Relaxed structures: Pm-3m YB6(111) on P63/mmc Hf(0001)

4 cells of YB6(111) on 13 of Hf(0001), with [01-1] along [7-5-20]; the film is strained by −0.7% and −0.7% in the plane and +0.9% along its normal. The learned potential PET-MAD placed the film on the substrate, for up to three pairs of terminations. DFT then relaxed up to 6 Å on each side of the interface, with the rest of the substrate held and the rest of the film rigid, and the same atoms of each slab alone.

The interface (120 B, 65 Hf and 20 Y atoms), relaxed in r2SCAN+rVV10:
205
Lattice="-3.1827 11.0253 0 -7.9568 -8.269 0 0 0 35.84" pbc="T T F"
Hf -7.96 -4.594 6.787
Hf -4.778 -4.594 6.787
Hf -9.552 -1.838 6.787
Hf -6.369 -1.838 6.787
Hf -3.186 -1.838 6.787
Hf -7.96 0.919 6.787
Hf -4.778 0.919 6.787
Hf -1.595 0.919 6.787
Hf -9.552 3.675 6.787
Hf -6.369 3.675 6.787
Hf -3.186 3.675 6.787
Hf -4.778 6.431 6.787
Hf -3.186 9.188 6.787
Hf -7.957 -6.433 9.208
Hf -6.366 -3.676 9.208
Hf -7.957 -0.92 9.208
Hf -4.775 -0.92 9.208
Hf -1.592 -0.92 9.208
Hf -9.549 1.836 9.208
Hf -6.366 1.836 9.208
Hf -3.183 1.836 9.208
Hf -7.957 4.593 9.208
Hf -4.775 4.593 9.208
Hf -1.592 4.593 9.208
Hf -6.366 7.349 9.208
Hf -3.183 7.349 9.208
Hf -7.957 -4.594 11.771
Hf -4.774 -4.594 11.771
Hf -9.548 -1.837 11.771
Hf -6.365 -1.837 11.771
Hf -3.183 -1.838 11.771
Hf -7.957 0.919 11.771
Hf -4.774 0.919 11.771
Hf -1.591 0.919 11.771
Hf -9.548 3.675 11.771
Hf -6.365 3.675 11.771
Hf -3.183 3.675 11.771
Hf -4.774 6.431 11.771
Hf -3.183 9.188 11.771
Hf -7.995 -6.373 14.17
Hf -6.414 1.734 14.245
Hf -7.991 4.626 14.244
Hf -4.689 4.586 14.173
Hf -6.328 7.192 14.239
Hf -6.188 -3.58 14.295
Hf -7.958 -0.984 14.269
Hf -1.53 -0.852 14.286
Hf -4.78 -0.849 14.257
Hf -9.573 1.769 14.254
Hf -3.303 1.898 14.309
Hf -1.63 4.639 14.333
Hf -3.23 7.404 14.362
Hf -6.322 3.537 16.521
Hf -9.621 3.691 16.535
Hf -7.713 -4.469 16.559
Hf -3.178 -2.003 16.561
Hf -1.623 1.105 16.594
Hf -4.871 6.084 16.691
Hf -8.084 0.957 16.78
Hf -9.577 -1.658 16.877
Hf -6.226 -1.729 16.906
Hf -4.814 0.953 17.036
Hf -2.696 3.797 17.283
Hf -4.766 -4.913 17.433
Hf -3.421 9.607 17.459
B -7.955 -7.256 18.538
B -6.86 -5.824 18.544
B -8.66 -5.625 18.524
B -4.27 -1.119 18.529
B -4.105 -2.871 18.622
B -8.156 -0.648 18.558
B -5.712 2.722 18.61
B -4.569 4.128 18.596
B -9.821 0.03 18.687
B -6.196 4.447 18.663
B -2.662 -1.806 18.796
B -9.415 -1.519 19.21
B -6.978 0.018 19.532
Y -8.567 2.825 19.474
Y -7.23 -3.084 19.567
B -5.261 -0.29 19.588
Y -2.733 1.006 19.597
B -5.825 1.393 19.642
Y -4.199 6.835 19.551
B -5.693 -5.428 19.744
B -4.445 -4.09 19.735
B -0.227 -0.128 19.743
B -1.556 3.567 19.671
B -3.253 4.118 19.685
B -7.111 5.245 19.728
B -1.438 -1.468 19.801
B -1.938 5.344 19.789
B -2.815 9.206 19.788
B -6.334 -0.666 21.029
B -6.841 1.008 21.035
B -5.143 0.598 21.113
B -2.507 3.351 21.134
B -6.833 6.199 21.137
B -5.354 -4.473 21.183
B -9.22 -3.725 21.179
B -1.21 -0.426 21.196
B -10.659 1.964 21.196
Y -5.427 3.649 21.219
B -8.03 4.907 21.16
B -2.935 5.025 21.172
B -3.848 8.94 21.217
Y -3.725 -1.985 21.255
Y -7.801 -6.215 21.424
Y -9.239 -0.536 21.596
B -6.716 -1.923 22.083
B -7.752 1.909 22.097
B -8.249 3.605 22.149
B -3.837 5.988 22.148
B -5.529 6.48 22.12
B -6.263 -3.597 22.167
B -7.958 -3.237 22.158
B -2.211 0.458 22.17
B -3.923 0.879 22.165
B -2.738 2.123 22.151
B -9.437 2.345 22.16
B -4.248 7.683 22.169
B -7.667 -2.198 23.547
B -7.19 -3.869 23.583
B -5.984 -2.607 23.552
B -3.19 0.222 23.588
B -1.984 1.476 23.573
B -8.711 1.615 23.556
B -3.672 1.876 23.58
B -7.522 2.874 23.553
B -9.208 3.29 23.577
B -4.815 5.746 23.557
B -3.578 6.965 23.58
B -5.253 7.423 23.567
Y -6.128 0.291 24.075
Y -2.15 4.425 24.075
Y -7.72 5.803 24.075
Y -3.741 9.938 24.075
B -6.999 -6.833 24.537
B -7.478 -5.172 24.538
B -3.021 -2.698 24.537
B -4.7 -2.283 24.537
B -8.591 -1.32 24.537
B -3.499 -1.037 24.538
B -9.069 0.341 24.538
B -0.721 1.852 24.537
B -4.612 2.815 24.537
B -6.291 3.23 24.537
B -5.091 4.475 24.538
B -2.313 7.364 24.537
B -7.964 -7.121 25.946
B -6.749 -5.86 25.948
B -8.447 -5.442 25.946
B -3.985 -2.987 25.946
B -2.77 -1.726 25.948
B -9.555 -1.609 25.946
B -4.469 -1.307 25.946
B -8.34 -0.348 25.948
B -10.039 0.071 25.946
B -5.577 2.526 25.946
B -4.362 3.787 25.948
B -6.06 4.205 25.946
Y -6.923 -2.923 26.411
Y -2.945 1.212 26.411
Y -8.515 2.59 26.411
Y -4.536 6.725 26.411
B -5.488 -5.497 26.899
B -4.298 -4.261 26.897
B -1.509 -1.363 26.899
B -5.413 -0.397 26.896
B -0.319 -0.126 26.897
B -7.079 0.016 26.899
B -5.889 1.252 26.897
B -1.435 3.738 26.896
B -3.101 4.15 26.899
B -7.005 5.116 26.896
B -1.911 5.386 26.897
B -3.026 9.251 26.896
B -5.243 -4.541 28.353
B -9.159 -3.568 28.35
B -6.363 -0.663 28.352
B -1.265 -0.407 28.353
B -5.181 0.566 28.35
B -6.834 0.972 28.353
B -10.751 1.944 28.35
B -2.385 3.471 28.352
B -7.954 4.849 28.352
B -2.856 5.106 28.353
B -6.772 6.079 28.35
B -3.976 8.984 28.352
Y -7.724 -6.144 28.508
Y -3.745 -2.01 28.508
Y -9.315 -0.632 28.508
Y -5.337 3.503 28.508
B -6.257 -3.564 29.104
B -7.806 -3.181 29.099
B -6.697 -2.029 29.105
B -2.279 0.57 29.104
B -3.828 0.953 29.099
B -7.849 1.948 29.104
B -2.718 2.106 29.105
B -9.398 2.331 29.099
B -8.288 3.484 29.105
B -3.87 6.083 29.104
B -5.419 6.466 29.099
B -4.31 7.618 29.105

The strained slab of Pm-3m YB6(111) alone (120 B and 20 Y atoms), relaxed in r2SCAN+rVV10:
140
Lattice="-3.1827 11.0253 0 -7.9568 -8.269 0 0 0 24" pbc="T T F"
B -7.919 -7.054 6.856
B -6.806 -5.897 6.853
B -8.364 -5.511 6.853
B -3.941 -2.919 6.856
B -2.828 -1.763 6.853
B -9.51 -1.541 6.856
B -4.385 -1.376 6.853
B -8.397 -0.384 6.853
B -9.955 0.002 6.853
B -5.532 2.594 6.856
B -4.419 3.75 6.852
B -5.977 4.137 6.853
Y -6.903 -2.934 7.466
Y -2.925 1.201 7.466
Y -8.495 2.579 7.466
Y -4.517 6.713 7.466
B -5.47 -5.511 7.662
B -4.275 -4.269 7.664
B -1.491 -1.377 7.662
B -5.388 -0.413 7.663
B -0.297 -0.135 7.664
B -7.061 0.001 7.662
B -5.867 1.244 7.664
B -1.41 3.722 7.662
B -3.083 4.136 7.662
B -6.98 5.1 7.662
B -1.888 5.378 7.664
B -3.001 9.234 7.662
B -5.237 -4.541 9.11
B -9.122 -3.58 9.111
B -6.346 -0.695 9.109
B -1.258 -0.407 9.11
B -5.143 0.555 9.111
B -6.828 0.972 9.11
B -10.713 1.933 9.11
B -2.368 3.439 9.109
B -7.938 4.818 9.109
B -2.85 5.106 9.11
B -6.735 6.067 9.111
B -3.959 8.952 9.109
Y -7.696 -6.15 9.613
Y -3.719 -2.02 9.613
Y -9.288 -0.642 9.613
Y -5.309 3.496 9.613
B -6.174 -3.636 10.092
B -7.871 -3.216 10.092
B -6.659 -1.958 10.089
B -2.195 0.498 10.092
B -3.892 0.918 10.092
B -7.765 1.876 10.092
B -2.681 2.176 10.089
B -9.462 2.296 10.092
B -8.251 3.554 10.089
B -3.786 6.011 10.092
B -5.484 6.431 10.092
B -4.272 7.689 10.089
B -7.14 -3.903 11.511
B -5.936 -2.654 11.508
B -7.623 -2.237 11.508
B -3.161 0.231 11.511
B -1.957 1.48 11.508
B -8.731 1.609 11.511
B -3.645 1.897 11.508
B -7.527 2.858 11.508
B -9.215 3.275 11.508
B -4.753 5.744 11.511
B -3.549 6.993 11.508
B -5.236 7.41 11.508
Y -6.104 0.285 12.008
Y -2.126 4.42 12.008
Y -7.696 5.798 12.008
Y -3.717 9.932 12.008
B -6.976 -6.838 12.47
B -7.454 -5.177 12.47
B -2.997 -2.703 12.47
B -4.676 -2.288 12.47
B -8.567 -1.325 12.47
B -3.476 -1.043 12.47
B -9.046 0.335 12.47
B -0.698 1.846 12.47
B -4.589 2.809 12.47
B -6.267 3.224 12.47
B -5.067 4.47 12.47
B -2.289 7.359 12.47
B -7.94 -7.127 13.879
B -6.725 -5.866 13.881
B -8.423 -5.447 13.878
B -3.962 -2.992 13.879
B -2.747 -1.731 13.881
B -9.531 -1.614 13.879
B -4.445 -1.313 13.878
B -8.316 -0.353 13.881
B -10.015 0.065 13.878
B -5.553 2.52 13.879
B -4.338 3.781 13.881
B -6.036 4.2 13.878
Y -6.9 -2.928 14.344
Y -2.921 1.206 14.344
Y -8.491 2.585 14.344
Y -4.513 6.719 14.344
B -5.464 -5.502 14.832
B -4.274 -4.266 14.83
B -1.486 -1.368 14.832
B -5.39 -0.402 14.829
B -0.295 -0.132 14.83
B -7.055 0.01 14.832
B -5.865 1.246 14.83
B -1.411 3.733 14.829
B -3.077 4.145 14.832
B -6.981 5.111 14.829
B -1.887 5.381 14.83
B -3.002 9.245 14.829
B -5.219 -4.546 16.286
B -9.136 -3.574 16.283
B -6.339 -0.669 16.284
B -1.241 -0.412 16.286
B -5.157 0.56 16.283
B -6.811 0.966 16.286
B -10.727 1.939 16.283
B -2.361 3.466 16.284
B -7.931 4.844 16.284
B -2.832 5.101 16.286
B -6.748 6.073 16.283
B -3.952 8.978 16.284
Y -7.7 -6.15 16.441
Y -3.722 -2.015 16.441
Y -9.292 -0.637 16.441
Y -5.313 3.497 16.441
B -6.234 -3.57 17.036
B -7.782 -3.187 17.031
B -6.673 -2.034 17.038
B -2.255 0.565 17.036
B -3.804 0.948 17.031
B -7.825 1.943 17.036
B -2.695 2.1 17.038
B -9.374 2.326 17.031
B -8.264 3.478 17.038
B -3.847 6.077 17.036
B -5.395 6.46 17.031
B -4.286 7.613 17.038
